Relaxed structures: P63/mmc Zr(10-10) on P63/mmc NiAs(10-11)

4 cells of Zr(10-10) on 3 of NiAs(10-11), with [1-210] along [2-1-1-3]; the film is strained by +0.3% and −4.9% in the plane and +2.4% along its normal. The learned potential PET-MAD placed the film on the substrate, for up to three pairs of terminations. DFT then relaxed up to 6 Å on each side of the interface, with the rest of the substrate held and the rest of the film rigid, and the same atoms of each slab alone.

The interface (As30Ni30Zr40), relaxed in r2SCAN+rVV10:
100
Lattice="1.7967 5.8887 0 -8.9837 5.8887 0 0 0 40.32" pbc="T T F"
As -0.002 0.065 7.369
As -5.392 5.954 7.369
As -1.799 5.954 7.369
Ni -1.799 1.597 7.822
As -3.595 3.06 7.761
As -0.001 3.06 7.761
Ni -7.189 7.486 7.822
Ni -3.595 7.486 7.822
As -5.391 8.949 7.761
Ni -7.19 5.225 8.872
Ni -3.597 5.225 8.872
Ni -0.003 5.225 8.872
As -1.796 1.436 10.08
As -7.186 7.325 10.08
As -3.592 7.325 10.08
Ni -3.593 3.064 10.211
Ni 0.001 3.064 10.211
Ni -5.389 8.953 10.211
As -5.391 4.718 10.374
As -1.797 4.718 10.374
As -7.187 10.607 10.374
Ni -0.002 0.958 11.588
Ni -5.392 6.847 11.588
Ni -1.799 6.847 11.588
As -3.594 3.112 12.632
As 0 3.112 12.632
As -5.39 9.001 12.632
Ni -5.39 4.721 12.852
Ni -1.797 4.721 12.852
Ni -7.187 10.61 12.852
As -7.187 6.331 13.073
As -3.594 6.331 13.073
As 0 6.331 13.073
Ni -1.726 2.573 14.159
Ni -7.246 8.484 14.198
Ni -3.598 8.493 14.179
As -7.257 10.793 15.15
As -5.371 4.765 15.257
As -1.767 4.637 15.428
Ni -3.527 6.313 15.424
Ni -7.114 6.338 15.529
Ni -0.115 6.392 15.622
As -5.403 7.971 15.646
As -1.767 8.111 15.632
As -0.005 2.01 15.805
Ni -5.783 10.058 16.721
Ni 0.25 4.131 16.764
Ni -3.65 4.293 17.01
As -3.427 6.611 17.779
Ni -1.369 7.767 17.86
As -6.999 6.294 17.993
As -5.716 3.992 18.069
As 0.054 6.04 18.08
Ni -5.314 7.941 18.112
Ni -0.09 2.014 18.241
As -7.187 9.327 18.479
As -2.589 3.655 19.193
Ni -6.916 11.528 19.355
Ni -2.009 5.89 19.516
Zr -4.845 5.644 19.965
Zr -3.162 8.329 20.077
Zr -0.144 4.201 20.298
Ni -5.476 9.491 20.271
Zr -1.537 1.428 20.508
Zr -7.238 7.585 20.668
Zr -2.871 3.837 21.942
Zr -6.619 10.839 21.938
Zr -2.255 6.733 22.125
Zr -5.613 4.323 22.888
Zr -5.014 7.385 22.919
Zr -0.3 2.768 23.12
Zr 0.104 5.829 23.483
Zr -7.639 6.492 24.536
Zr -2.838 5.186 24.639
Zr -1.891 8.14 24.63
Zr -6.717 9.534 24.599
Zr -1.181 1.42 26.282
Zr -0.283 4.364 26.282
Zr -5.224 5.837 26.282
Zr -4.325 8.781 26.282
Zr -3.199 3.632 27.362
Zr -2.301 6.577 27.362
Zr -7.242 8.049 27.362
Zr -6.343 10.993 27.362
Zr -0.732 2.897 29.125
Zr -5.673 4.369 29.125
Zr 0.166 5.841 29.125
Zr -4.775 7.313 29.125
Zr -2.75 5.11 30.23
Zr -7.691 6.582 30.23
Zr -1.852 8.054 30.23
Zr -6.793 9.526 30.23
Zr -1.178 1.419 31.923
Zr -0.28 4.363 31.923
Zr -5.221 5.835 31.923
Zr -4.322 8.78 31.923
Zr -3.202 3.635 32.987
Zr -2.304 6.579 32.987
Zr -7.245 8.051 32.987
Zr -6.347 10.995 32.987

The strained slab of P63/mmc Zr(10-10) alone (Zr40), relaxed in r2SCAN+rVV10:
40
Lattice="1.7967 5.8887 0 -8.9837 5.8887 0 0 0 25.6" pbc="T T F"
Zr -0.907 1.346 6.689
Zr -0.023 4.276 6.69
Zr -4.959 5.754 6.691
Zr -4.051 8.701 6.691
Zr -2.938 3.553 7.678
Zr -2.04 6.497 7.676
Zr -6.974 7.966 7.678
Zr -6.078 10.908 7.677
Zr -0.466 2.81 9.406
Zr -5.411 4.284 9.421
Zr 0.429 5.755 9.396
Zr -4.508 7.226 9.419
Zr -2.487 5.02 10.534
Zr -7.431 6.493 10.531
Zr -1.589 7.965 10.533
Zr -6.532 9.438 10.532
Zr -0.916 1.337 12.278
Zr -0.018 4.281 12.278
Zr -4.959 5.753 12.278
Zr -4.06 8.697 12.278
Zr -2.934 3.549 13.358
Zr -2.036 6.493 13.358
Zr -6.977 7.965 13.358
Zr -6.079 10.909 13.358
Zr -0.467 2.813 15.121
Zr -5.408 4.285 15.121
Zr 0.431 5.758 15.121
Zr -4.51 7.23 15.121
Zr -2.485 5.026 16.226
Zr -7.426 6.498 16.226
Zr -1.587 7.971 16.226
Zr -6.528 9.443 16.226
Zr -0.913 1.335 17.919
Zr -0.015 4.28 17.919
Zr -4.956 5.752 17.919
Zr -4.057 8.696 17.919
Zr -2.937 3.551 18.983
Zr -2.039 6.495 18.983
Zr -6.98 7.968 18.983
Zr -6.082 10.912 18.983

The interface (As30Ni30Zr40), relaxed in r2SCAN+rVV10:
100
Lattice="1.7967 5.8887 0 -8.9837 5.8887 0 0 0 40.32" pbc="T T F"
Ni -5.389 3.831 7.417
Ni -1.796 3.831 7.417
Ni -7.186 9.72 7.417
As 0.002 0.102 7.843
As -5.388 5.99 7.843
As -1.795 5.99 7.843
Ni -1.795 1.499 8.362
Ni -7.185 7.388 8.362
Ni -3.592 7.388 8.362
As -3.594 3.025 8.453
As -0.001 3.025 8.453
As -5.391 8.914 8.453
Ni -7.191 5.223 9.52
Ni -3.598 5.223 9.52
Ni -0.004 5.223 9.52
As -1.795 1.429 10.696
As -7.185 7.318 10.696
As -3.592 7.318 10.696
Ni -3.591 3.084 10.854
Ni 0.003 3.084 10.854
Ni -5.388 8.973 10.854
As -5.39 4.699 11.051
As -1.797 4.699 11.051
As -7.187 10.588 11.051
Ni 0 0.955 12.17
Ni -5.39 6.843 12.17
Ni -1.797 6.843 12.17
As -3.594 3.112 13.271
As 0 3.112 13.271
As -5.39 9.001 13.271
Ni -5.39 4.721 13.491
Ni -1.797 4.721 13.491
Ni -7.187 10.61 13.491
As -7.187 6.331 13.711
As -3.594 6.331 13.711
As 0 6.331 13.711
Ni -1.812 2.602 14.824
Ni -7.179 8.473 14.798
Ni -3.593 8.478 14.777
As -7.129 10.709 15.818
As -1.819 4.768 15.929
As -5.367 4.717 15.996
Ni -7.122 6.34 16.111
Ni -3.594 6.34 16.167
Ni -0.049 6.405 16.185
As 0.012 2.009 16.314
As -5.366 8.017 16.32
As -1.845 7.997 16.342
Ni 0.191 4.162 17.229
Ni -5.505 10.13 17.522
Ni -3.661 4.16 17.637
As -7.373 6.358 18.53
As -0.187 6.495 18.629
Ni -2.424 7.466 18.557
As -1.525 3.939 18.671
Ni -5.297 7.925 18.664
Ni -0.133 2.039 18.828
As -7.329 9.431 18.973
As -5.26 3.518 19.237
As -4.127 6.08 19.369
Zr -2.694 2.711 20.554
Zr -5.557 10.222 20.608
Zr -1.684 5.68 20.742
Zr -6.639 7.24 20.879
Zr -0.612 0.467 21.248
Zr 0.299 3.451 21.517
Zr -3.723 7.849 21.59
Zr -4.628 4.899 21.84
Zr -1.222 7.255 23.383
Zr -6.122 8.775 23.449
Zr -2.171 4.256 23.491
Zr -7.122 5.779 23.492
Zr -0.093 2.088 24.395
Zr 0.72 5.024 24.387
Zr -4.173 6.496 24.535
Zr -5.072 3.551 24.585
Zr -2.606 2.815 26.273
Zr -1.707 5.76 26.273
Zr -6.648 7.232 26.273
Zr -5.75 10.176 26.273
Zr -0.581 0.611 27.353
Zr 0.317 3.555 27.353
Zr -4.624 5.027 27.353
Zr -3.725 7.971 27.353
Zr -2.157 4.292 29.116
Zr -7.098 5.764 29.116
Zr -1.258 7.236 29.116
Zr -6.199 8.708 29.116
Zr -0.132 2.088 30.221
Zr -5.073 3.56 30.221
Zr 0.766 5.033 30.221
Zr -4.175 6.505 30.221
Zr -2.603 2.814 31.914
Zr -1.704 5.758 31.914
Zr -6.645 7.23 31.914
Zr -5.747 10.175 31.914
Zr -0.584 0.613 32.978
Zr 0.314 3.558 32.978
Zr -4.627 5.03 32.978
Zr -3.729 7.974 32.978
